Relaxed structures from a DFT study of the aqueous cleavage of the Si-H bond of SiH(SiH3)2-H (a cluster model of silicon) by water; 3 further explicit waters

They can include metastable forms and fragments. Learned potentials proposed many of the starting structures.

The reactants' complex (16 H, 4 O and 3 Si atoms, singlet), relaxed in B3LYP-D4 in a continuum of water:
23
pbc="F F F"
Si 2.056 0.649 1.864
Si 0.568 1.787 0.45
Si 1.386 1.812 -1.75
H -0.773 1.15 0.489
O -0.885 -1.729 1.697
O 0.37 -2.041 -0.722
O -1.64 -0.633 -1.956
O -3.069 -0.677 0.399
H 3.328 1.414 1.961
H 1.497 0.497 3.234
H 2.366 -0.701 1.325
H 0.422 3.19 0.93
H 0.407 2.423 -2.688
H 1.681 0.429 -2.208
H 2.647 2.6 -1.808
H -0.351 -1.884 0.878
H -1.025 -2.608 2.079
H 1.211 -1.569 -0.826
H -0.285 -1.528 -1.257
H -2.231 -0.611 -1.162
H -2.126 -1.146 -2.619
H -2.335 -1.041 0.954
H -3.219 0.218 0.738

The products' complex (16 H, 4 O and 3 Si atoms, singlet), relaxed in B3LYP-D4 in a continuum of water:
23
pbc="F F F"
Si -1.098 2.939 -0.242
Si 0.817 1.582 -0.31
Si 0.678 -0.002 -2.047
H -3.363 -0.188 -0.608
O -1.228 -0.933 1.621
O 0.918 0.814 1.171
O 0.442 -2.937 0.734
O 2.554 -1.289 1.256
H -1.019 3.926 0.869
H -1.23 3.678 -1.526
H -2.314 2.106 -0.047
H 2.021 2.435 -0.536
H 0.563 0.691 -3.359
H -0.516 -0.867 -1.865
H 1.886 -0.871 -2.081
H -3.417 -0.945 -0.673
H -1.905 -0.713 0.962
H 1.589 0.074 1.236
H -0.544 -0.233 1.524
H -0.241 -2.296 1.052
H 0.366 -3.703 1.322
H 3.169 -1.292 0.507
H 1.873 -1.977 1.038

An intermediate (16 H, 4 O and 3 Si atoms, singlet), relaxed in B3LYP-D4 in a continuum of water:
23
pbc="F F F"
Si 0.409 -2.83 -0.965
Si -0.741 -1.242 0.327
Si -0.478 -1.332 2.658
H -1.605 -0.202 -0.31
O 0.736 1.163 -2.273
O 0.675 0.112 0.106
O 0.016 2.482 0.958
O -0.129 3.313 -1.381
H 0.375 -4.162 -0.291
H 1.841 -2.54 -1.269
H -0.264 -3.02 -2.286
H -1.938 -2.263 0.459
H 0.727 -0.659 3.229
H -0.431 -2.754 3.113
H -1.657 -0.721 3.343
H 0.092 0.695 -2.827
H 0.75 0.671 -1.381
H 0.28 1.528 0.718
H 1.547 -0.175 0.419
H -0.103 3.053 -0.345
H -0.848 2.42 1.394
H 0.509 4.033 -1.532
H 0.237 2.431 -1.864
